Relaxed crystal structures

AgAuCl4 (C2/c), relaxed in r2SCAN:
{"group": "C2/c", "cell": {"a": 7.457, "b": 10.339, "c": 8.522, "beta": 105.09}, "sites": [["Au", "4a", 0, 0, 0], ["Ag", "4e", 0, 0.3175, 0.25], ["Cl", "8f", -0.0107, 0.2226, -0.0254], ["Cl", "8f", 0.2594, 1.016, 0.2171]]}

NaTlCl4 (P21/c), relaxed in r2SCAN:
{"group": "P2_1/c", "cell": {"a": 7.286, "b": 6.558, "c": 7.387, "beta": 113.22}, "sites": [["Tl", "2a", 0, 0, 0], ["Na", "2d", 0.5, 0, 0.5], ["Cl", "4e", 0.8772, 0.3309, 0.1395], ["Cl", "4e", 0.3446, 0.1389, 0.1125]]}

KTlCl4 (P21/c), relaxed in r2SCAN:
{"group": "P2_1/c", "cell": {"a": 7.76, "b": 6.808, "c": 7.285, "beta": 106.89}, "sites": [["Tl", "2a", 0, 0, 0], ["K", "2d", 0.5, 0, 0.5], ["Cl", "4e", 0.8998, 0.3307, 0.1523], ["Cl", "4e", 0.3179, 0.1082, 0.0678]]}

AuInCl4 (P21/c), relaxed in r2SCAN:
{"group": "P2_1/c", "cell": {"a": 9.194, "b": 6.354, "c": 6.874, "beta": 123.19}, "sites": [["In", "2a", 0, 0, 0], ["Au", "2d", 0.5, 0, 0.5], ["Cl", "4e", 0.8915, 0.3276, 0.1092], ["Cl", "4e", 0.2953, 0.16, 0.1594]]}
